Relaxed structures: Pmc21 AlGaN2(100) [wurtzite (11-20)] on P3221 SiO2(10-10)

1 cell of AlGaN2(100) on 1 of SiO2(10-10), with [001] along [1-210]; the film is strained by −1.0% and −4.2% in the plane and +1.8% along its normal. The learned potential PET-MAD placed the film on the substrate, for up to three pairs of terminations. DFT then relaxed up to 6 Å on each side of the interface, with the rest of the substrate held and the rest of the film rigid, and the same atoms of each slab alone.

The interface (12 Al, 12 Ga, 24 N, 30 O and 15 Si atoms), relaxed in r2SCAN+rVV10:
93
Lattice="4.874 0 0 0 5.3827 0 0 0 53.76" pbc="T T F"
O 4.473 4.505 7.1
Si 4.843 3.753 8.351
O 4.135 2.419 8.893
O 1.075 4.196 9.447
O 2.128 1.178 10.037
Si 3.595 1.794 10.283
Si 1.16 5.38 10.558
O 4.555 0.599 10.789
O 3.562 2.972 11.385
O 1.696 4.76 11.942
Si 2.619 3.579 12.545
O 1.676 2.396 13.109
O 3.544 4.193 13.71
O 4.529 1.19 14.278
Si 1.132 1.794 14.504
Si 3.569 0 14.804
O 2.092 0.604 15.03
O 1.107 2.984 15.598
O 4.112 4.779 16.196
Si 0.173 3.588 16.765
O 4.112 2.398 17.333
O 1.107 4.193 17.931
O 2.092 1.19 18.499
Si 3.569 1.794 18.725
Si 1.132 0 19.025
O 4.529 0.604 19.251
O 3.544 2.984 19.82
O 1.675 4.779 20.417
Si 2.61 3.588 20.986
O 1.675 2.398 21.554
O 3.544 4.193 22.152
O 4.529 1.19 22.72
Si 1.132 1.794 22.946
Si 3.57 0.002 23.236
O 2.089 0.591 23.432
O 1.089 2.939 24.099
O 4.137 4.777 24.617
Si 0.074 3.522 25.214
O 3.943 2.348 25.683
O 2.191 0.597 26.306
O 0.795 3.982 26.567
Si 3.284 1.625 26.947
Si 1.178 5.329 27.38
O 4.505 0.642 27.686
O 2.345 2.329 27.993
N 1.92 5.027 28.918
Al 1.395 3.181 29.176
N 4.492 3.359 29.197
Al 3.791 4.995 29.175
N 4.294 0.538 30.699
Ga 1.342 0.557 30.67
Ga 3.832 2.413 30.678
N 1.907 2.381 30.766
Al 1.354 3.246 32.32
N 4.377 3.285 32.329
N 1.935 5.022 32.257
Al 3.799 5.051 32.3
Ga 1.357 0.548 33.885
N 4.305 0.513 33.895
N 1.871 2.402 33.91
Ga 3.793 2.371 33.901
Al 1.356 3.254 35.494
N 4.373 3.277 35.494
N 1.934 5.029 35.495
Al 3.791 5.051 35.494
N 4.302 0.517 37.092
Ga 1.353 0.552 37.093
N 1.865 2.406 37.093
Ga 3.79 2.371 37.092
Al 1.356 3.254 38.691
N 4.373 3.277 38.69
N 1.934 5.029 38.691
Al 3.791 5.051 38.69
N 4.302 0.517 40.288
Ga 1.353 0.552 40.289
N 1.865 2.406 40.289
Ga 3.79 2.371 40.288
Al 1.352 3.254 41.882
N 4.367 3.28 41.881
N 1.929 5.025 41.881
Al 3.788 5.05 41.881
N 4.299 0.504 43.485
Ga 1.351 0.559 43.46
N 1.863 2.418 43.485
Ga 3.788 2.363 43.459
Al 1.353 3.271 45.104
N 4.373 3.274 45.074
N 1.934 5.029 45.075
Al 3.788 5.033 45.104
Ga 1.242 0.709 46.489
Ga 3.679 2.211 46.488
N 4.312 0.484 46.674
N 1.876 2.437 46.675

The strained slab of Pmc21 AlGaN2(100) [wurtzite (11-20)] alone (12 Al, 12 Ga and 24 N atoms), relaxed in r2SCAN+rVV10:
48
Lattice="4.874 0 0 0 5.3827 0 0 0 30.72" pbc="T T F"
N 4.372 3.241 6.548
N 1.935 5.062 6.548
Al 1.256 3.414 6.767
Al 3.693 4.89 6.767
Ga 1.357 0.563 8.139
Ga 3.794 2.358 8.139
N 4.306 0.509 8.195
N 1.869 2.412 8.195
Al 1.346 3.26 9.801
N 4.36 3.269 9.777
N 1.923 5.035 9.778
Al 3.783 5.044 9.8
N 4.296 0.514 11.386
Ga 1.346 0.551 11.379
N 1.86 2.408 11.386
Ga 3.784 2.371 11.378
Al 1.346 3.254 12.979
N 4.362 3.276 12.979
N 1.924 5.029 12.98
Al 3.781 5.051 12.979
N 4.292 0.517 14.577
Ga 1.342 0.552 14.578
N 1.855 2.405 14.578
Ga 3.779 2.371 14.577
Al 1.346 3.254 16.176
N 4.362 3.276 16.175
N 1.924 5.029 16.176
Al 3.781 5.051 16.175
N 4.292 0.517 17.774
Ga 1.342 0.552 17.774
N 1.855 2.405 17.774
Ga 3.779 2.371 17.773
Al 1.342 3.254 19.367
N 4.357 3.28 19.366
N 1.919 5.024 19.367
Al 3.777 5.05 19.366
Ga 1.341 0.558 20.945
Ga 3.778 2.363 20.945
N 4.289 0.503 20.97
N 1.852 2.417 20.97
Al 1.342 3.27 22.589
N 4.362 3.274 22.559
N 1.924 5.029 22.56
Al 3.778 5.032 22.59
Ga 1.232 0.709 23.974
Ga 3.669 2.21 23.973
N 4.302 0.483 24.159
N 1.866 2.436 24.16

The interface (12 Al, 12 Ga, 24 N, 30 O and 15 Si atoms), relaxed in r2SCAN+rVV10:
93
Lattice="4.874 0 0 0 5.3827 0 0 0 51.84" pbc="T T F"
O 0.984 3.945 6.609
O 2.753 0.761 6.847
Si 1.468 5.165 7.398
Si 3.839 1.584 7.616
O 0.406 1.032 7.705
O 3.558 2.802 8.56
O 1.97 4.863 8.962
Si 2.636 3.586 9.658
O 1.626 2.469 10.233
O 3.572 4.16 10.844
O 4.532 1.18 11.367
Si 1.129 1.802 11.612
Si 3.569 0 11.913
O 2.092 0.604 12.139
O 1.107 2.984 12.707
O 4.112 4.779 13.305
Si 0.173 3.588 13.873
O 4.112 2.398 14.442
O 1.107 4.193 15.04
O 2.092 1.19 15.608
Si 3.569 1.794 15.834
Si 1.132 0 16.134
O 4.529 0.604 16.36
O 3.544 2.984 16.928
O 1.675 4.779 17.526
Si 2.61 3.588 18.094
O 1.675 2.398 18.663
O 3.544 4.193 19.261
O 4.529 1.19 19.829
Si 1.132 1.794 20.055
Si 3.569 0 20.355
O 2.092 0.604 20.581
O 1.107 2.984 21.149
O 4.153 4.782 21.729
Si 0.064 3.49 22.281
O 3.913 2.298 22.645
O 2.353 0.477 23.611
O 0.776 3.886 23.673
Si 3.489 1.548 24.011
Si 1.18 5.213 24.491
O 4.778 0.789 24.642
O 2.714 2.539 25.013
O 1.92 4.808 25.98
Si 1.81 3.089 26.239
O 0.229 2.956 26.302
N 2.448 2.31 27.621
Al 1.743 0.477 27.703
N 4.833 0.504 27.748
Al 4.327 2.216 27.713
N 2.345 4.999 29.244
N 4.775 3.105 29.309
Ga 1.811 3.158 29.317
Ga 4.279 4.969 29.256
Al 1.819 0.444 30.872
N 4.84 0.464 30.902
N 2.408 2.216 30.867
Al 4.27 2.234 30.886
Ga 1.823 3.118 32.481
N 4.775 3.078 32.484
Ga 4.264 4.935 32.478
N 2.338 4.974 32.467
Al 1.827 0.433 34.074
N 4.844 0.455 34.074
N 2.405 2.208 34.075
Al 4.262 2.23 34.074
Ga 1.824 3.114 35.673
N 4.773 3.079 35.672
Ga 4.261 4.933 35.672
N 2.336 4.967 35.673
Al 1.827 0.433 37.271
N 4.844 0.455 37.27
N 2.405 2.208 37.271
Al 4.262 2.23 37.27
Ga 1.824 3.114 38.869
N 4.773 3.079 38.868
Ga 4.261 4.933 38.868
N 2.336 4.967 38.869
Al 1.823 0.433 40.462
N 4.838 0.459 40.461
N 2.4 2.204 40.462
Al 4.259 2.229 40.461
Ga 1.822 3.12 42.04
Ga 4.259 4.925 42.04
N 4.77 3.065 42.065
N 2.333 4.979 42.065
Al 1.823 0.449 43.684
N 4.844 0.453 43.654
N 2.405 2.208 43.655
Al 4.259 2.211 43.684
Ga 1.713 3.271 45.069
Ga 4.15 4.772 45.068
N 4.783 3.045 45.254
N 2.347 4.998 45.255

The interface (12 Al, 12 Ga, 24 N, 30 O and 15 Si atoms), relaxed in r2SCAN+rVV10:
93
Lattice="4.874 0 0 0 5.3827 0 0 0 53.76" pbc="T T F"
O 4.473 4.505 7.07
Si 4.843 3.753 8.321
O 4.135 2.419 8.863
O 1.075 4.196 9.417
O 2.128 1.178 10.007
Si 3.595 1.794 10.253
Si 1.16 5.38 10.528
O 4.555 0.599 10.759
O 3.562 2.972 11.355
O 1.696 4.76 11.912
Si 2.619 3.579 12.515
O 1.676 2.396 13.079
O 3.544 4.193 13.68
O 4.529 1.19 14.248
Si 1.132 1.794 14.474
Si 3.569 0 14.774
O 2.092 0.604 15
O 1.107 2.984 15.569
O 4.112 4.779 16.166
Si 0.173 3.588 16.735
O 4.112 2.398 17.303
O 1.107 4.193 17.901
O 2.092 1.19 18.469
Si 3.569 1.794 18.695
Si 1.132 0 18.995
O 4.529 0.604 19.221
O 3.544 2.984 19.789
O 1.675 4.779 20.387
Si 2.61 3.588 20.956
O 1.675 2.398 21.524
O 3.544 4.193 22.122
O 4.529 1.19 22.69
Si 1.132 1.794 22.916
Si 3.57 0.002 23.204
O 2.089 0.59 23.401
O 1.089 2.927 24.086
O 4.14 4.762 24.574
Si 0.029 3.481 25.177
O 3.891 2.274 25.554
O 2.241 0.408 26.294
O 0.651 3.925 26.59
Si 3.279 1.542 26.844
Si 1.143 5.27 27.353
O 4.536 0.676 27.609
O 2.323 2.312 27.821
N 1.813 5.007 28.946
Ga 1.337 3.066 29.16
Ga 3.732 4.899 29.181
N 4.388 3.201 29.278
Al 1.308 0.451 30.666
N 4.331 0.501 30.696
N 1.937 2.191 30.74
Al 3.787 2.279 30.721
Ga 1.319 3.107 32.313
N 4.277 3.089 32.349
Ga 3.767 4.939 32.297
N 1.836 4.969 32.255
Al 1.327 0.427 33.884
N 4.342 0.456 33.896
N 1.904 2.197 33.905
Al 3.759 2.227 33.911
Ga 1.325 3.111 35.495
N 4.274 3.076 35.494
Ga 3.762 4.93 35.494
N 1.837 4.965 35.495
Al 1.328 0.43 37.093
N 4.345 0.453 37.092
N 1.906 2.205 37.093
Al 3.763 2.228 37.092
Ga 1.325 3.111 38.691
N 4.274 3.076 38.691
Ga 3.762 4.93 38.69
N 1.837 4.965 38.691
Al 1.328 0.43 40.289
N 4.345 0.453 40.288
N 1.906 2.205 40.289
Al 3.763 2.228 40.289
Ga 1.331 3.113 41.886
N 4.281 3.073 41.88
Ga 3.769 4.928 41.885
N 1.845 4.967 41.881
Al 1.328 0.435 43.462
N 4.34 0.446 43.487
N 1.902 2.21 43.487
Al 3.764 2.221 43.461
Ga 1.338 3.119 45.121
N 4.289 3.074 45.066
Ga 3.775 4.919 45.122
N 1.852 4.965 45.068
Al 1.24 0.589 46.484
Al 3.676 2.067 46.481
N 4.359 0.423 46.708
N 1.921 2.233 46.707

The strained slab of Pmc21 AlGaN2(100) [wurtzite (11-20)] alone (12 Al, 12 Ga and 24 N atoms), relaxed in r2SCAN+rVV10:
48
Lattice="4.874 0 0 0 5.3827 0 0 0 30.72" pbc="T T F"
N 4.283 3.058 6.558
N 1.846 4.988 6.558
Ga 1.219 3.255 6.723
Ga 3.657 4.791 6.723
Al 1.323 0.445 8.124
Al 3.759 2.219 8.124
N 4.344 0.46 8.157
N 1.907 2.204 8.157
Ga 1.317 3.119 9.765
N 4.267 3.069 9.753
Ga 3.754 4.928 9.765
N 1.83 4.979 9.753
Al 1.32 0.434 11.349
Al 3.757 2.23 11.349
N 4.337 0.459 11.353
N 1.899 2.206 11.354
Ga 1.32 3.114 12.947
N 4.269 3.08 12.947
Ga 3.757 4.933 12.946
N 1.832 4.968 12.947
Al 1.323 0.434 14.545
N 4.34 0.456 14.545
N 1.901 2.209 14.546
Al 3.758 2.231 14.545
Ga 1.32 3.114 16.144
N 4.269 3.08 16.143
Ga 3.757 4.933 16.143
N 1.832 4.968 16.144
Al 1.323 0.434 17.742
N 4.34 0.456 17.741
N 1.901 2.209 17.742
Al 3.758 2.231 17.741
Ga 1.327 3.116 19.338
N 4.276 3.076 19.333
Ga 3.764 4.931 19.337
N 1.84 4.971 19.333
Al 1.323 0.439 20.914
N 4.335 0.449 20.94
N 1.897 2.214 20.94
Al 3.759 2.224 20.913
N 4.284 3.077 22.519
N 1.847 4.969 22.52
Ga 1.333 3.123 22.574
Ga 3.77 4.923 22.575
Al 1.236 0.592 23.936
Al 3.671 2.071 23.934
N 4.354 0.426 24.16
N 1.916 2.237 24.16
